Relaxed structures: Co9B2Ge4

One point defect at a time was put into Co9B2Ge4: B interstitial; Co interstitial; O interstitial. The perfect cell has 30 atoms. Its lattice was held, and the atoms relaxed.

Co9B2Ge4 (I-42m), spin-polarized, relaxed in PBEsol:
{"group": "I-42m", "cell": {"a": 8.608, "c": 4.241}, "sites": [["B", "4c", 0, 0.5, 0], ["Co", "2a", 0, 0, 0], ["Co", "16j", 0.0767, 0.3019, 0.7553], ["Ge", "8i", 0.1528, 0.1528, 0.2994]]}

A neutral B interstitial in Co9B2Ge4 (I-42m), 30-atom cell, spin-polarized, relaxed in r2SCAN:
31
Lattice="4.3328 -4.3328 -2.1349 -4.3328 -4.3328 2.1349 0 0 -8.5394" pbc="T T T"
Ge 3.04 -5.618 -9.527
Co -0.616 -6.067 -7.477
Co 1.719 -5.097 -7.476
Co -1.71 -3.684 -7.486
Ge 2.852 -2.904 -7.519
Co 0.613 -2.635 -7.468
Ge 0.739 -7.9 -6.489
B 0.001 -4.359 -6.409
Co -4.167 -4.18 -6.407
B -2.67 -2.695 -6.085
Co 1.722 -3.721 -5.374
Ge 1.379 -1.465 -5.376
Co -1.762 -4.903 -5.337
Co -0.762 -2.611 -5.332
Co 0.634 -5.979 -5.249
Co -0.002 -8.641 -4.338
B -0.018 -4.291 -4.235
Co -0.642 -6.051 -3.219
Co 1.755 -4.972 -3.16
Co 0.668 -2.59 -3.239
Co -1.664 -3.674 -3.107
Ge -1.332 -1.34 -3.029
B 0.039 -4.308 -2.12
Ge -1.318 -7.341 -1.288
Co 0.67 -6.057 -1.073
Co -1.696 -5.007 -1.087
Co 1.742 -3.654 -1.07
Co -0.63 -2.578 -1.033
Ge -2.977 -2.995 -0.896
B 0.021 -4.338 -0.028
Ge -2.969 -5.669 0.851

A neutral B interstitial in Co9B2Ge4 (I-42m), 30-atom cell, spin-polarized, relaxed in PBEsol:
31
Lattice="4.3041 -4.3041 -2.1205 -4.3041 -4.3041 2.1205 0 0 -8.4819" pbc="T T T"
Ge 3.042 -5.55 -9.507
Ge 2.823 -2.871 -7.451
Co -0.599 -6.035 -7.424
Co 1.704 -5.057 -7.428
Co -1.685 -3.647 -7.44
Co 0.604 -2.621 -7.408
Ge 0.72 -7.866 -6.446
B -0.003 -4.332 -6.377
Co -4.085 -4.102 -6.392
B -2.626 -2.65 -6.04
Co -1.751 -4.869 -5.292
Co 1.688 -3.71 -5.322
Co -0.748 -2.604 -5.296
Ge 1.376 -1.468 -5.306
Co 0.63 -5.946 -5.226
Co -0.013 -8.583 -4.324
B -0.03 -4.271 -4.212
Ge 2.985 -2.992 -3.377
Co -0.643 -6.001 -3.181
Co 1.727 -4.954 -3.159
Co 0.656 -2.594 -3.196
Co -1.657 -3.647 -3.096
Ge -1.331 -1.341 -3.038
B 0.034 -4.286 -2.102
Co 0.683 -6.003 -1.075
Co -1.671 -4.976 -1.064
Co 1.712 -3.627 -1.053
Co -0.64 -2.569 -1.039
Ge -2.974 -2.996 -0.89
B 0.027 -4.31 -0.019
Ge -2.944 -5.636 0.861

A neutral Co interstitial in Co9B2Ge4 (I-42m), 30-atom cell, spin-polarized, relaxed in r2SCAN:
{"group": "C2", "cell": {"a": 9.66, "b": 8.666, "c": 8.539, "beta": 116.23}, "sites": [["B", "2a", 0, 0.5005, 0], ["B", "2b", 0, 0.4998, 0.5], ["B", "4c", 0.0025, 0.4997, 0.2542], ["Co", "2b", 0, 0.0017, 0.5], ["Co", "4c", 0.0002, 0.9997, 0.7764], ["Co", "4c", 0.0717, 0.3012, 0.1652], ["Co", "4c", 0.0726, 0.6971, 0.9082], ["Co", "4c", 0.0749, 0.7029, 0.4107], ["Co", "4c", 0.0763, 0.2985, 0.6618], ["Co", "4c", 0.1973, 0.4263, 0.9766], ["Co", "4c", 0.1977, 0.5709, 0.7204], ["Co", "4c", 0.2022, 0.4263, 0.4765], ["Co", "4c", 0.2025, 0.5767, 0.2248], ["Ge", "4c", 0.1593, 0.1583, 0.9842], ["Ge", "4c", 0.1593, 0.84, 0.1759], ["Ge", "4c", 0.1624, 0.838, 0.7106], ["Ge", "4c", 0.1626, 0.1634, 0.4497]]}

A neutral Co interstitial in Co9B2Ge4 (I-42m), 30-atom cell, spin-polarized, relaxed in PBEsol:
{"group": "C2", "cell": {"a": 9.596, "b": 8.608, "c": 8.482, "beta": 116.23}, "sites": [["B", "2a", 0, 0.4984, 0], ["B", "2b", 0, 0.5015, 0.5], ["B", "4c", 0.002, 0.5001, 0.7541], ["Co", "2a", 0, 0.0025, 0], ["Co", "4c", 0.0011, 0.9991, 0.726], ["Co", "4c", 0.0724, 0.3032, 0.6648], ["Co", "4c", 0.074, 0.6966, 0.4095], ["Co", "4c", 0.0742, 0.7011, 0.912], ["Co", "4c", 0.0763, 0.2983, 0.1614], ["Co", "4c", 0.1972, 0.5718, 0.2209], ["Co", "4c", 0.1973, 0.4256, 0.4768], ["Co", "4c", 0.2, 0.4264, 0.9751], ["Co", "4c", 0.2006, 0.5768, 0.7267], ["Ge", "4c", 0.1574, 0.1568, 0.4825], ["Ge", "4c", 0.1585, 0.8408, 0.6747], ["Ge", "4c", 0.1623, 0.8385, 0.2111], ["Ge", "4c", 0.1631, 0.1636, 0.9505]]}

A neutral O interstitial in Co9B2Ge4 (I-42m), 30-atom cell, spin-polarized, relaxed in r2SCAN:
{"group": "C2", "cell": {"a": 9.66, "b": 8.666, "c": 8.539, "beta": 116.23}, "sites": [["B", "2a", 0, 0.4958, 0], ["B", "2b", 0, 0.4962, 0.5], ["B", "4c", 0.0037, 0.4963, 0.7543], ["Co", "4c", 0.0007, 0.9947, 0.7367], ["Co", "4c", 0.066, 0.6987, 0.4033], ["Co", "4c", 0.0711, 0.2932, 0.1658], ["Co", "4c", 0.0794, 0.6952, 0.9127], ["Co", "4c", 0.0833, 0.3012, 0.6705], ["Co", "4c", 0.1909, 0.5737, 0.2175], ["Co", "4c", 0.1937, 0.4226, 0.4734], ["Co", "4c", 0.2008, 0.4188, 0.9824], ["Co", "4c", 0.2008, 0.5691, 0.7243], ["Ge", "4c", 0.1475, 0.8441, 0.1759], ["Ge", "4c", 0.1528, 0.1468, 0.9735], ["Ge", "4c", 0.1634, 0.8392, 0.684], ["Ge", "4c", 0.1768, 0.1605, 0.461], ["O", "2b", 0, 0.0997, 0.5]]}

A neutral O interstitial in Co9B2Ge4 (I-42m), 30-atom cell, spin-polarized, relaxed in PBEsol:
{"group": "C2", "cell": {"a": 9.596, "b": 8.608, "c": 8.482, "beta": 116.23}, "sites": [["B", "2a", 0, 0.4973, 0], ["B", "2b", 0, 0.4956, 0.5], ["B", "4c", 0.0039, 0.4942, 0.253], ["Co", "4c", 0.0014, 0.9967, 0.2417], ["Co", "4c", 0.0649, 0.6962, 0.903], ["Co", "4c", 0.0737, 0.2942, 0.6654], ["Co", "4c", 0.0804, 0.6934, 0.4147], ["Co", "4c", 0.0827, 0.3004, 0.1654], ["Co", "4c", 0.1896, 0.5743, 0.7185], ["Co", "4c", 0.1921, 0.4226, 0.9724], ["Co", "4c", 0.1986, 0.4167, 0.4792], ["Co", "4c", 0.2008, 0.569, 0.2269], ["Ge", "4c", 0.1475, 0.8441, 0.6774], ["Ge", "4c", 0.1517, 0.1456, 0.4737], ["Ge", "4c", 0.1606, 0.8421, 0.1827], ["Ge", "4c", 0.1788, 0.1598, 0.9551], ["O", "2a", 0, 0.1088, 0]]}
